Relaxed surfaces of BaTiN2 (Pbca)

Miller indices refer to the conventional cell with roughly a = 5.8 Å, b = 11.6 Å, c = 16.3 Å. A slab's termination, or an adsorbate's site, needn't be the most stable one. Unless it was free, the lattice is the bulk crystal's, which may come from another functional.

A (102) slab (48 Ba, 96 N and 48 Ti atoms), relaxed in r2SCAN with the first 68 atoms held:
192
Lattice="11.5503 0 0 0 20.0104 0 0 0 29.585" pbc="T T F"
Ba 8.528 7.013 12.267
Ba 8.798 17.018 12.267
Ba 5.713 1.738 12.623
Ba 11.488 1.748 12.609
Ba 0.063 11.743 12.623
Ba 5.838 11.753 12.609
N 8.192 0.789 12.939
N 9.133 10.794 12.939
Ba 2.753 6.508 12.985
Ba 3.022 16.513 12.985
N 0.329 4.403 13.205
N 6.105 5.729 13.184
N 5.446 14.408 13.205
N 11.221 15.734 13.184
Ba 8.528 3.625 13.403
N 2.417 9.344 13.45
Ba 8.798 13.63 13.403
N 3.358 19.349 13.45
Ba 5.713 8.384 13.779
Ba 11.488 8.394 13.765
Ba 0.063 18.389 13.779
Ba 5.838 18.399 13.765
Ba 2.753 3.119 14.121
Ba 3.022 13.124 14.121
Ti 8.498 0.236 14.748
Ti 8.827 10.241 14.748
N 8.192 8.408 14.78
N 9.133 18.413 14.78
N 1.054 0.836 14.891
N 6.105 3.195 14.921
Ti 5.708 5.064 14.939
N 4.722 10.841 14.891
N 11.221 13.2 14.921
Ti 0.067 15.069 14.939
Ti 11.483 5.051 14.958
Ti 5.842 15.056 14.958
N 9.649 5.611 15.065
N 7.676 15.616 15.065
Ti 3.052 9.933 15.187
Ti 2.723 19.938 15.187
N 3.874 5.354 15.43
N 1.054 6.554 15.394
N 1.901 15.359 15.43
N 4.722 16.559 15.394
N 6.829 0.264 15.703
N 9.649 1.465 15.668
N 10.497 10.269 15.703
N 7.676 11.47 15.668
Ti 8.498 6.891 15.911
Ti 8.827 16.896 15.911
N 3.874 1.208 16.033
N 1.901 11.213 16.033
Ti 5.708 1.767 16.14
Ti 0.067 11.772 16.14
Ti 11.483 1.754 16.158
N 0.329 3.623 16.176
N 6.829 5.982 16.207
Ti 5.842 11.76 16.158
N 5.446 13.628 16.176
N 10.497 15.987 16.207
Ti 2.723 6.582 16.349
N 3.358 8.416 16.317
Ti 3.052 16.588 16.349
N 2.417 18.421 16.317
Ba 8.528 3.699 16.976
Ba 8.798 13.704 16.976
Ba 0.063 8.43 17.332
Ba 5.713 18.435 17.332
Ba 5.672 4.587 8.299
Ba 10.788 5.45 8.346
Ba 0.103 14.592 8.299
Ba 6.538 15.455 8.346
N 8.324 4.476 8.366
N 9.001 14.481 8.366
N 0.521 7.963 8.54
Ba 2.649 9.965 8.504
N 5.254 17.968 8.54
Ba 3.126 19.97 8.504
Ba 7.833 7.726 8.615
N 5.386 9.112 8.562
Ba 9.492 17.731 8.615
N 0.39 19.117 8.562
N 3.767 2.659 8.813
N 2.008 12.664 8.813
Ba 6.403 1.233 9.047
Ba 10.922 11.238 9.047
Ba 11.323 1.578 9.056
Ba 6.002 11.583 9.056
Ba 2.587 6.375 9.445
Ba 3.188 16.38 9.445
N 8.934 1.702 10.029
Ti 8.458 3.662 10.036
N 1.008 4.083 10.005
N 8.391 11.707 10.029
Ti 8.868 13.667 10.036
N 4.767 14.088 10.005
N 5.913 6.516 10.135
N 11.413 16.521 10.135
Ti 2.786 3.148 10.342
Ti 11.48 8.332 10.25
Ti 5.35 8.384 10.264
Ti 2.989 13.153 10.342
Ti 5.846 18.337 10.25
Ti 0.425 18.39 10.264
N 9.56 8.833 10.357
N 7.766 18.838 10.357
N 6.703 3.631 10.833
N 0.894 9.905 10.825
N 10.623 13.636 10.833
N 4.881 19.91 10.825
N 3.57 8.396 10.894
N 2.206 18.401 10.894
N 9.68 4.722 11.065
N 7.645 14.727 11.065
Ti 8.856 0.183 11.187
Ti 8.47 10.189 11.187
N 6.709 9.409 11.314
N 10.616 19.415 11.314
N 2.315 1.575 11.394
N 3.8 4.476 11.391
Ti 11.538 4.972 11.43
Ti 5.608 5.101 11.44
N 0.398 6.826 11.359
N 3.46 11.58 11.394
N 1.975 14.481 11.391
Ti 5.787 14.977 11.43
Ti 0.167 15.107 11.44
N 5.377 16.832 11.359
Ti 2.635 9.85 11.662
Ti 3.14 19.856 11.662
Ba 5.758 8.316 17.293
Ba 0.017 18.322 17.293
Ba 2.787 3.274 17.558
N 9.172 7.518 17.644
Ba 2.988 13.28 17.558
N 8.153 17.523 17.644
N 0.157 1.007 17.938
N 6.289 2.235 17.944
N 5.618 11.012 17.938
N 11.036 12.24 17.944
Ba 8.64 0.294 18.005
Ba 8.685 10.299 18.005
N 2.532 5.91 18.103
N 3.243 15.915 18.103
Ba 0.034 5.097 18.866
Ba 5.741 15.102 18.866
Ba 2.768 0.038 19.038
Ba 3.007 10.043 19.038
Ba 5.632 4.938 19.063
Ba 0.143 14.943 19.063
N 8.242 5.125 19.373
Ti 8.781 6.985 19.407
N 9.083 15.13 19.373
Ti 8.545 16.99 19.407
N 4.591 7.715 19.617
N 1.184 17.72 19.617
Ti 11.528 1.71 19.682
Ti 2.966 6.677 19.738
Ti 5.797 11.715 19.682
Ti 2.809 16.682 19.738
Ti 5.945 1.802 19.76
Ti 11.381 11.807 19.76
N 9.785 2.494 19.864
N 1.316 3.035 19.93
N 7.541 12.499 19.864
N 4.459 13.04 19.93
N 4.133 2.355 20.015
N 1.562 7.96 19.998
N 1.642 12.36 20.015
N 4.214 17.966 19.998
N 7.549 8.299 20.109
N 10.86 9.966 20.085
N 9.776 18.304 20.109
N 6.465 19.971 20.085
N 10.382 6.965 20.429
N 6.943 16.97 20.429
Ti 8.601 3.761 20.548
Ti 8.724 13.766 20.548
Ti 5.834 8.502 20.742
Ti 11.491 18.507 20.742
N 3.296 5.127 20.816
Ti 11.517 8.348 20.762
N 2.48 15.132 20.816
Ti 5.808 18.353 20.762
N 7.106 2.823 20.918
Ti 2.859 3.369 20.901
N 10.219 12.828 20.918
Ti 2.916 13.374 20.901
N 0.15 0.287 20.974
N 5.625 10.292 20.974
Ba 8.789 0.499 21.491
Ba 8.536 10.505 21.491

A (001) slab (16 Ba, 32 N and 16 Ti atoms), relaxed in r2SCAN:
64
Lattice="5.7581 0 0 0 11.5503 0 0 0 31.2727" pbc="T T F"
N 3.616 2.635 8.191
N 5.021 8.41 8.191
Ba 4.421 0.056 8.306
Ba 4.217 5.831 8.306
Ti 1.889 2.669 8.625
Ti 0.99 8.444 8.625
N 1.05 1.011 9.018
N 1.829 6.787 9.018
N 1.575 3.834 10.073
N 1.304 9.61 10.073
Ti 1.332 5.682 10.516
Ti 1.547 11.457 10.516
Ba 4.816 2.802 10.558
Ba 3.821 8.577 10.558
N 3.415 0.184 10.875
N 5.222 5.959 10.875
N 0.518 0.295 12.098
N 2.361 6.07 12.098
Ti 4.221 5.728 12.498
Ti 4.416 11.504 12.498
Ba 1.899 2.807 12.638
Ba 0.98 8.582 12.638
N 4.464 3.952 13.138
N 4.173 9.727 13.138
N 3.839 1.108 13.935
N 4.798 6.883 13.935
Ti 4.589 2.74 14.607
Ba 1.4 5.749 14.602
Ti 4.049 8.515 14.607
Ba 1.479 11.525 14.602
N 0.654 2.479 15.139
N 2.225 8.255 15.139
N 3.533 3.296 16.133
N 5.104 9.071 16.133
Ba 4.279 0.026 16.671
Ti 1.709 3.035 16.666
Ba 4.358 5.801 16.671
Ti 1.17 8.81 16.666
N 0.96 4.667 17.338
N 1.919 10.442 17.338
N 1.585 1.823 18.135
N 1.294 7.598 18.135
Ba 4.779 2.968 18.635
Ba 3.859 8.743 18.635
Ti 1.342 0.047 18.775
Ti 1.537 5.822 18.775
N 3.397 5.48 19.175
N 5.24 11.255 19.175
N 0.536 5.591 20.398
N 2.343 11.366 20.398
Ba 1.937 2.973 20.714
Ba 0.942 8.748 20.714
Ti 4.211 0.093 20.757
Ti 4.426 5.868 20.757
N 4.454 1.941 21.2
N 4.183 7.716 21.2
N 3.929 4.764 22.254
N 4.708 10.539 22.254
Ti 4.768 3.106 22.647
Ti 3.869 8.882 22.647
Ba 1.542 5.72 22.967
Ba 1.337 11.495 22.967
N 0.737 3.14 23.082
N 2.142 8.916 23.082

A (102) slab (48 Ba, 96 N and 48 Ti atoms), relaxed in r2SCAN with the first 74 atoms held:
192
Lattice="11.5503 0 0 0 20.0104 0 0 0 29.941" pbc="T T F"
Ba 8.798 0.322 12.267
Ba 8.528 10.327 12.267
Ba 5.713 5.052 12.623
Ba 11.488 5.062 12.609
Ba 0.063 15.057 12.623
Ba 5.838 15.067 12.609
N 8.192 4.102 12.939
N 9.133 14.108 12.939
Ba 2.753 9.822 12.985
Ba 3.022 19.827 12.985
N 0.329 7.717 13.205
N 6.105 9.043 13.184
N 5.446 17.722 13.205
N 11.221 19.048 13.184
N 3.358 2.652 13.45
Ba 8.528 6.938 13.403
N 2.417 12.658 13.45
Ba 8.798 16.944 13.403
Ba 0.063 1.693 13.779
Ba 5.838 1.703 13.765
Ba 5.713 11.698 13.779
Ba 11.488 11.708 13.765
Ba 2.753 6.433 14.121
Ba 3.022 16.438 14.121
Ti 8.498 3.55 14.748
Ti 8.827 13.555 14.748
N 9.133 1.716 14.78
N 8.192 11.722 14.78
N 1.054 4.15 14.891
N 6.105 6.509 14.921
Ti 5.708 8.378 14.939
N 4.722 14.155 14.891
N 11.221 16.514 14.921
Ti 0.067 18.383 14.939
Ti 11.483 8.365 14.958
Ti 5.842 18.37 14.958
N 9.649 8.924 15.065
N 7.676 18.93 15.065
Ti 2.723 3.241 15.187
Ti 3.052 13.246 15.187
N 3.874 8.667 15.43
N 1.054 9.868 15.394
N 1.901 18.673 15.43
N 4.722 19.873 15.394
N 6.829 3.578 15.703
N 9.649 4.779 15.668
N 10.497 13.583 15.703
N 7.676 14.784 15.668
Ti 8.827 0.2 15.911
Ti 8.498 10.205 15.911
N 3.874 4.522 16.033
N 1.901 14.527 16.033
Ti 5.708 5.081 16.14
Ti 0.067 15.086 16.14
Ti 11.483 5.068 16.158
N 0.329 6.937 16.176
N 6.829 9.296 16.207
Ti 5.842 15.073 16.158
N 5.446 16.942 16.176
N 10.497 19.301 16.207
N 2.417 1.725 16.317
Ti 2.723 9.896 16.349
N 3.358 11.73 16.317
Ti 3.052 19.901 16.349
Ba 8.528 7.013 16.976
Ba 8.798 17.018 16.976
Ba 5.713 1.738 17.332
Ba 11.488 1.748 17.318
Ba 0.063 11.743 17.332
Ba 5.838 11.753 17.318
N 8.192 0.789 17.648
N 9.133 10.794 17.648
Ba 2.753 6.508 17.694
Ba 3.022 16.513 17.694
Ba 11.069 8.8 8.267
Ba 0.099 17.862 8.31
Ba 3.067 3.112 8.415
N 8.696 7.813 8.399
N 9.006 17.715 8.367
Ba 6.554 18.776 8.367
N 5.256 1.181 8.549
Ba 7.627 10.242 8.465
Ba 2.668 13.244 8.503
Ba 9.463 1.1 8.576
N 0.278 2.426 8.577
N 0.676 11.252 8.582
N 5.298 12.47 8.591
N 3.284 5.69 8.818
N 2.052 16.009 8.837
Ba 11.351 4.981 8.861
Ba 5.818 5.462 9.019
Ba 10.844 14.43 9.004
Ba 6.068 14.868 8.981
Ba 2.945 9.61 9.406
Ba 3.196 19.702 9.48
N 8.419 14.998 10.042
N 4.775 17.442 10.038
Ti 8.598 7.001 10.076
N 0.959 7.393 10.067
Ti 8.881 16.947 10.054
N 11.444 19.815 10.135
Ti 5.88 1.744 10.203
N 9.187 5.11 10.176
N 5.906 9.873 10.197
Ti 0.375 1.7 10.283
Ti 0.006 11.62 10.283
Ti 5.405 11.759 10.289
N 7.809 2.125 10.352
Ti 2.641 6.413 10.412
N 9.642 12.159 10.384
Ti 3.018 16.486 10.38
N 4.848 3.294 10.755
N 0.926 13.23 10.826
N 2.173 1.775 10.873
N 3.615 11.726 10.935
N 10.634 16.94 10.853
N 6.846 6.958 10.96
N 7.655 18.018 11.082
Ti 8.873 3.518 11.177
N 9.667 8.126 11.185
Ti 8.481 13.47 11.178
N 3.872 7.704 11.282
N 5.449 0.202 11.372
N 10.577 2.617 11.42
Ti 5.663 8.391 11.392
N 6.696 12.783 11.38
N 1.991 17.801 11.431
Ti 5.811 18.337 11.441
Ti 0.176 18.416 11.441
Ti 11.524 8.34 11.467
N 0.418 10.183 11.477
N 3.45 14.935 11.467
N 2.324 4.955 11.643
Ti 3.136 3.208 11.663
Ti 2.657 13.176 11.668
N 6.267 5.611 17.947
N 11.033 15.576 17.948
Ba 8.593 3.636 18.007
N 0.205 4.373 17.981
Ba 8.753 13.628 18.018
N 5.492 14.529 18.028
N 2.534 9.202 18.115
N 3.31 19.26 18.173
Ba 5.833 18.34 18.424
Ba 5.622 8.277 18.816
Ba 0.082 18.323 18.787
Ba 0.035 8.395 18.912
Ba 2.993 13.227 18.971
Ba 2.736 3.256 19.22
Ti 8.482 0.249 19.427
N 8.178 8.431 19.421
Ti 8.746 10.288 19.408
N 9.087 18.426 19.368
N 1.086 0.916 19.641
N 4.612 11.033 19.595
Ti 11.515 5.007 19.734
Ti 5.893 5.083 19.719
Ti 3.002 9.941 19.742
Ti 11.442 15.125 19.734
N 6.317 3.187 19.834
Ti 5.798 15.09 19.817
Ti 2.731 19.935 19.84
N 9.772 5.799 19.89
N 1.757 15.626 19.919
N 4.084 5.569 20.034
N 1.574 11.191 20.049
N 10.946 13.284 20.042
N 7.595 15.744 19.951
N 1.297 6.324 20.077
N 7.545 11.663 20.071
N 9.669 1.572 20.155
N 4.602 16.563 20.315
N 6.801 0.143 20.397
N 10.36 10.304 20.415
N 4.066 1.104 20.532
Ti 8.525 7.01 20.546
Ti 8.808 17.039 20.558
Ti 5.836 11.81 20.738
Ti 5.807 1.676 20.766
Ti 11.402 1.722 20.778
N 3.367 8.388 20.788
Ti 11.531 11.647 20.764
N 7.102 5.967 20.938
N 10.316 16.118 20.92
N 0.11 3.505 20.957
Ti 2.894 6.649 20.963
N 5.588 13.603 20.998
Ti 2.864 16.617 20.983
N 2.553 18.431 21.042
Ba 8.732 3.773 21.516
Ba 8.596 13.782 21.503
Ba 5.11 18.766 21.934

A (011) slab (32 Ba, 64 N and 32 Ti atoms), relaxed in r2SCAN with the first 72 atoms held:
128
Lattice="5.7581 0 0 0 20.03 0 0 0 35.2526" pbc="T T F"
Ba 3.879 2.416 12.549
Ba 1.448 17.465 12.618
Ba 1.448 7.523 12.72
Ba 4.758 12.586 12.769
N 1.216 3.44 13.198
N 4.816 18.572 13.203
N 4.542 9.832 13.341
N 0.942 14.73 13.336
Ba 1 0.686 13.77
Ba 4.31 5.75 13.819
Ba 4.31 15.837 13.921
Ba 1.879 10.856 13.99
Ti 4.05 19.067 14.897
N 4.095 0.954 14.953
Ti 1.451 4.074 14.996
N 2.253 18.409 14.987
N 0.942 5.93 15.058
N 3.269 13.557 15.05
Ti 1.451 14.167 15.105
Ti 4.587 9.242 15.166
N 3.505 7.666 15.501
N 3.269 3.922 15.589
N 0.39 12.681 15.669
N 0.626 8.937 15.756
Ti 1.708 7.36 16.091
Ti 4.33 2.436 16.152
N 0.39 3.046 16.207
N 3.822 10.673 16.2
Ti 4.33 12.528 16.262
N 1.216 15.648 16.305
N 5.132 18.223 16.27
Ti 1.171 17.565 16.36
Ba 1.431 0.766 17.336
Ba 4.758 5.746 17.267
Ba 1.431 10.853 17.439
Ba 3.879 15.917 17.488
N 3.822 1.873 17.921
N 1.663 6.771 17.916
N 4.095 13.162 18.06
N 1.937 18.06 18.054
Ba 1.879 4.016 18.488
Ba 4.327 9.08 18.537
Ba 4.327 19.167 18.639
Ba 1 14.187 18.709
Ti 4.587 2.367 19.615
N 0.626 1.709 19.705
N 4.542 4.284 19.671
Ti 1.428 7.404 19.714
N 1.937 9.26 19.776
N 5.368 16.887 19.769
Ti 1.428 17.497 19.824
Ti 4.05 12.572 19.884
N 5.132 10.996 20.22
N 5.368 7.252 20.307
N 2.489 16.011 20.387
N 2.253 12.267 20.474
Ti 1.171 10.691 20.809
Ti 4.307 5.766 20.87
N 2.489 6.376 20.925
N 4.816 14.003 20.918
N 3.505 1.524 20.988
Ti 4.307 15.858 20.98
N 1.663 18.979 21.023
Ti 1.708 0.866 21.078
Ba 3.879 9.076 21.985
Ba 1.448 4.096 22.055
Ba 1.448 14.183 22.157
Ba 4.758 19.247 22.206
N 4.816 5.203 22.639
N 1.216 10.101 22.634
N 0.942 1.36 22.773
N 4.542 16.492 22.778
Ba 1.44 13.9 8.037
Ba 3.798 9.136 8.389
N 2.009 11.299 8.581
N 3.812 15.149 8.576
N 3.741 6.522 8.745
Ba 4.306 2.773 9.024
Ba 2.22 17.312 9.064
Ba 1.056 6.764 9.227
Ba 4.096 12.517 9.52
N 0.793 15.13 10.198
Ti 4.682 15.659 10.162
Ti 1.362 0.759 10.339
N 5.288 10.293 10.33
Ti 1.403 10.769 10.285
N 4.536 17.583 10.326
N 2.048 2.487 10.354
Ti 4.024 5.958 10.472
N 5.24 4.388 10.666
N 2.503 9.278 10.864
N 5.378 0.695 10.956
N 2.29 5.529 11.197
N 2.46 19.585 11.253
Ti 1.208 3.974 11.364
N 1.751 12.33 11.432
Ti 4.341 19.106 11.403
N 4.885 7.365 11.472
Ti 4.316 9.191 11.556
Ti 1.765 14.233 11.639
N 3.604 14.763 11.559
Ba 4.397 12.314 23.224
Ba 1.892 17.525 23.436
Ba 1.087 7.331 23.704
Ba 4.333 2.494 23.955
Ti 4.116 5.689 24.311
N 4.017 7.62 24.368
Ti 1.416 0.725 24.479
N 2.408 4.866 24.47
Ti 1.452 10.659 24.457
N 3.202 19.969 24.488
N 0.904 12.474 24.611
Ti 4.643 15.863 24.589
N 3.337 10.516 24.876
N 3.657 14.241 24.852
N 0.748 15.567 24.863
N 0.262 19.25 24.853
Ti 1.793 14.002 25.397
N 1.135 2.287 25.515
N 5.376 4.866 25.483
Ti 4.311 9.071 25.478
N 0.334 9.474 25.484
Ti 4.364 19.06 25.595
Ti 1.243 4.109 25.726
N 3.895 17.267 25.78
Ba 4.917 12.715 26.756
Ba 1.487 16.638 27.084
N 1.485 14.074 27.19

A (010) slab (16 Ba, 32 N and 16 Ti atoms), relaxed in r2SCAN with the first 20 atoms held:
64
Lattice="5.7581 0 0 0 16.3643 0 0 0 27.4845" pbc="T T F"
N 4.095 2.569 11.841
N 1.216 5.613 11.841
N 4.816 9.79 12.689
N 1.937 14.756 12.689
N 2.489 11.737 13.413
N 5.368 12.809 13.413
Ba 1.431 1.041 13.68
Ti 4.33 3.088 13.675
Ti 1.451 5.094 13.675
Ba 4.31 7.141 13.68
Ba 1.448 9.223 13.805
Ti 4.307 11.271 13.809
Ti 1.428 13.276 13.809
Ba 4.327 15.323 13.805
N 0.39 3.555 14.072
N 3.269 4.627 14.072
N 3.822 1.608 14.796
N 0.942 6.574 14.796
N 4.542 10.752 15.644
N 1.663 13.795 15.644
Ti 4.316 3.105 8.106
Ti 1.437 5.077 8.106
Ba 4.008 8.277 8.246
Ba 1.129 16.27 8.246
N 2.616 3.718 8.559
N 5.495 4.464 8.559
N 4.801 1.549 8.911
N 1.922 6.633 8.911
N 4.048 10.517 9.78
N 1.169 14.029 9.78
N 2.178 0.485 10.457
N 5.057 7.697 10.457
Ti 3.993 1.012 10.676
Ti 1.114 7.17 10.676
Ba 0.974 11.147 10.725
Ba 3.853 13.399 10.725
Ba 1.014 2.942 10.765
Ba 3.893 5.24 10.765
Ti 3.984 9.236 11.109
Ti 1.105 15.311 11.109
N 2.167 8.579 11.368
N 5.046 15.967 11.368
N 0.712 0.397 16.117
N 3.591 7.785 16.117
Ti 4.653 1.054 16.376
Ti 1.774 7.129 16.376
Ba 1.866 11.125 16.72
Ba 4.745 13.422 16.72
Ba 1.905 2.965 16.759
Ba 4.784 5.217 16.759
Ti 4.644 9.194 16.809
Ti 1.765 15.353 16.809
N 0.701 8.667 17.028
N 3.58 15.879 17.028
N 4.589 2.335 17.705
N 1.71 5.847 17.705
N 3.836 9.731 18.574
N 0.957 14.815 18.574
N 0.263 11.901 18.926
N 3.142 12.646 18.926
Ba 4.629 0.095 19.239
Ba 1.75 8.087 19.239
Ti 4.321 11.288 19.378
Ti 1.442 13.259 19.378

A (001) slab (16 Ba, 32 N and 16 Ti atoms), relaxed in RPBE:
64
Lattice="5.8959 0 0 0 11.7885 0 0 0 31.1626" pbc="T T F"
N 3.714 2.632 8.138
N 5.129 8.526 8.138
Ba 4.564 0.092 8.234
Ba 4.28 5.987 8.234
Ti 1.966 2.689 8.563
Ti 0.982 8.583 8.563
N 1.081 1.039 8.959
N 1.867 6.934 8.959
N 1.585 3.926 9.959
N 1.363 9.82 9.959
Ti 1.339 5.786 10.441
Ti 1.609 11.68 10.441
Ba 4.992 2.877 10.477
Ba 3.852 8.771 10.477
N 3.51 0.133 10.807
N 5.334 6.027 10.807
N 0.549 0.234 12.034
N 2.399 6.128 12.034
Ti 4.288 5.824 12.436
Ti 4.556 11.719 12.436
Ba 2.018 2.911 12.561
Ba 0.93 8.805 12.561
N 4.497 4.03 13.098
N 4.347 9.924 13.098
N 3.996 1.121 13.884
N 4.847 7.015 13.884
Ba 1.543 0.067 14.538
Ba 1.405 5.961 14.538
Ti 4.728 2.784 14.559
Ti 4.116 8.679 14.559
N 0.715 2.608 15.034
N 2.233 8.502 15.034
N 3.663 3.287 16.129
N 5.181 9.181 16.129
Ti 1.78 3.11 16.604
Ba 4.491 5.828 16.625
Ti 1.168 9.004 16.604
Ba 4.353 11.722 16.625
N 1.048 4.773 17.278
N 1.9 10.668 17.278
N 1.549 1.864 18.065
N 1.399 7.759 18.065
Ba 4.966 2.984 18.602
Ba 3.878 8.878 18.602
Ti 1.34 0.07 18.726
Ti 1.608 5.964 18.726
N 3.497 5.66 19.128
N 5.347 11.555 19.128
N 0.562 5.761 20.355
N 2.386 11.656 20.355
Ti 4.287 0.108 20.721
Ba 2.044 3.018 20.686
Ti 4.557 6.002 20.721
Ba 0.904 8.912 20.686
N 4.533 1.969 21.203
N 4.311 7.863 21.203
N 4.029 4.855 22.204
N 4.815 10.749 22.204
Ti 4.914 3.205 22.599
Ti 3.93 9.099 22.599
Ba 1.616 5.802 22.929
Ba 1.332 11.696 22.929
N 0.767 3.262 23.024
N 2.181 9.156 23.024

A (001) slab with H added as an adsorbate (16 Ba, 1 H, 32 N and 16 Ti atoms, net moment 1 μB), relaxed in RPBE with the first 48 atoms held:
65
Lattice="5.8959 0 0 0 11.7885 0 0 0 31.1626" pbc="T T F"
N 3.714 2.632 6.888
N 5.129 8.526 6.888
Ba 4.564 0.092 6.984
Ba 4.28 5.987 6.984
Ti 1.966 2.689 7.313
Ti 0.982 8.583 7.313
N 1.081 1.039 7.709
N 1.867 6.934 7.709
N 1.585 3.926 8.709
N 1.363 9.82 8.709
Ba 4.992 2.877 9.227
Ti 1.339 5.786 9.191
Ba 3.852 8.771 9.227
Ti 1.609 11.68 9.191
N 3.51 0.133 9.557
N 5.334 6.027 9.557
N 0.549 0.234 10.784
N 2.399 6.128 10.784
Ti 4.288 5.824 11.186
Ti 4.556 11.719 11.186
Ba 2.018 2.911 11.311
Ba 0.93 8.805 11.311
N 4.497 4.03 11.848
N 4.347 9.924 11.848
N 3.996 1.121 12.634
N 4.847 7.015 12.634
Ba 1.543 0.067 13.288
Ti 4.728 2.784 13.309
Ba 1.405 5.961 13.288
Ti 4.116 8.679 13.309
N 0.715 2.608 13.784
N 2.233 8.502 13.784
N 3.663 3.287 14.879
N 5.181 9.181 14.879
Ti 1.78 3.11 15.354
Ba 4.491 5.828 15.375
Ti 1.168 9.004 15.354
Ba 4.353 11.722 15.375
N 1.048 4.773 16.028
N 1.9 10.668 16.028
N 1.549 1.864 16.815
N 1.399 7.759 16.815
Ba 4.966 2.984 17.352
Ba 3.878 8.878 17.352
Ti 1.34 0.07 17.476
Ti 1.608 5.964 17.476
N 3.497 5.66 17.878
N 5.347 11.555 17.878
N 0.578 5.718 19.115
N 2.374 11.644 19.113
Ba 2.042 3.033 19.449
Ba 0.873 8.993 19.412
Ti 4.273 0.104 19.47
Ti 4.57 5.963 19.463
N 4.537 1.968 19.937
N 4.321 7.81 19.993
N 3.947 4.814 20.909
N 4.822 10.709 20.912
Ti 4.94 3.229 21.29
Ti 3.927 9.078 21.344
Ba 1.728 6.037 21.625
Ba 1.297 11.697 21.75
N 2.165 9.072 21.757
N 0.789 3.116 21.999
H 1.652 3.15 22.554

A (101) slab (32 Ba, 64 N and 32 Ti atoms), relaxed in RPBE with the first 56 atoms held:
128
Lattice="11.7885 0 0 0 17.4614 0 0 0 26.562" pbc="T T F"
N 3.319 4.992 11.015
N 1.058 12.618 10.979
N 3.955 11.544 11.141
Ti 8.662 13.128 11.243
N 6.167 9.269 11.3
Ba 3.049 2.173 11.378
N 3.319 14.733 11.377
Ba 11.756 4.263 11.5
Ba 5.862 4.237 11.572
N 11.516 1.523 11.653
N 6.952 12.347 11.736
Ti 8.662 6.316 11.931
Ti 2.768 12.909 11.856
N 5.622 0.239 12.134
N 1.058 6.878 12.051
Ba 11.756 14.987 12.215
Ba 5.862 14.961 12.287
N 9.214 4.491 12.41
Ba 8.943 17.051 12.409
Ti 2.768 6.096 12.544
N 0.272 9.955 12.487
N 9.849 7.681 12.646
N 6.952 6.606 12.808
N 9.214 14.232 12.772
N 3.955 7.604 12.86
Ti 5.807 8.183 12.863
Ti 11.701 8.129 13.011
Ba 8.74 10.282 13.112
Ba 3.049 16.678 13.45
Ti 0.088 1.369 13.551
Ti 5.982 1.316 13.699
N 7.834 1.894 13.702
N 4.836 2.892 13.754
N 2.575 12.727 13.79
N 1.94 1.818 13.916
Ti 9.021 3.402 14.018
N 11.516 17.005 14.075
N 2.575 5.007 14.152
Ba 2.846 9.908 14.153
Ba 0.033 11.973 14.347
Ba 5.927 11.999 14.275
N 6.167 9.259 14.428
N 10.73 2.621 14.511
Ti 3.126 3.183 14.631
Ti 9.021 14.051 14.706
N 4.836 14.613 14.826
N 0.272 7.975 14.909
Ba 5.927 5.261 14.989
Ba 0.033 5.235 15.062
Ba 8.74 7.325 15.184
N 8.469 12.227 15.185
N 5.622 0.229 15.262
Ti 3.126 13.831 15.319
N 7.834 15.416 15.421
N 8.469 4.506 15.547
N 10.73 14.341 15.583
Ba 2.977 1.089 7.991
Ti 0.299 3.44 8.093
Ti 6.037 3.483 8.289
N 2.067 3.792 8.337
N 2.627 14.359 8.416
N 7.876 3.855 8.48
Ba 6.039 13.855 8.536
N 11.757 1.678 8.568
N 5.162 5.011 8.693
Ba 2.863 11.728 8.682
Ti 9.047 5.296 8.758
Ba 0.164 13.991 8.783
N 10.862 4.722 8.883
N 2.959 7.098 8.88
N 6.068 11.231 8.886
Ti 3.26 5.279 9.138
Ba 5.809 7.561 9.145
Ba 0.345 7.445 9.175
Ba 8.604 10.185 9.235
N 0.382 10.138 9.3
Ti 9.014 15.991 9.295
N 4.916 16.38 9.326
N 5.461 2.025 9.361
N 8.485 14.237 9.568
Ti 3.158 15.629 9.722
N 8.501 6.588 9.921
N 7.84 17.272 9.948
Ba 9.126 2.181 10.009
N 10.732 16.336 9.969
N 1.963 17.279 10.009
Ti 0.176 0.445 10.071
Ti 5.921 0.258 10.173
Ti 5.781 11.1 10.745
Ba 2.831 8.943 10.83
Ti 11.722 11.025 10.872
N 9.806 11.626 10.922
N 1.983 15.334 15.64
Ba 8.957 0.555 15.732
Ti 0.067 15.934 15.69
Ti 6.007 15.86 15.817
Ti 5.867 9.24 16.389
Ti 11.612 9.053 16.491
N 3.287 2.911 16.641
Ba 2.663 7.317 16.553
N 3.949 9.687 16.614
N 9.826 9.68 16.553
N 1.056 10.624 16.593
Ti 8.63 11.331 16.84
N 3.304 12.722 16.994
N 6.328 7.473 17.201
N 6.872 10.58 17.236
Ti 2.774 10.969 17.267
Ba 3.184 16.774 17.327
N 11.406 16.821 17.262
Ba 5.98 1.937 17.417
Ba 11.443 2.053 17.386
Ti 8.528 4.219 17.424
N 8.829 2.4 17.682
N 0.927 4.776 17.679
N 5.721 15.729 17.676
Ti 2.742 4.203 17.804
Ba 11.624 12.969 17.779
N 6.626 4.488 17.869
Ba 8.926 15.231 17.88
N 0.031 7.82 17.993
Ba 5.749 13.105 18.026
N 3.912 5.644 18.082
N 9.161 12.6 18.146
N 9.722 5.706 18.225
Ti 5.751 6.015 18.273
Ti 11.489 6.059 18.469
Ba 8.812 8.409 18.571
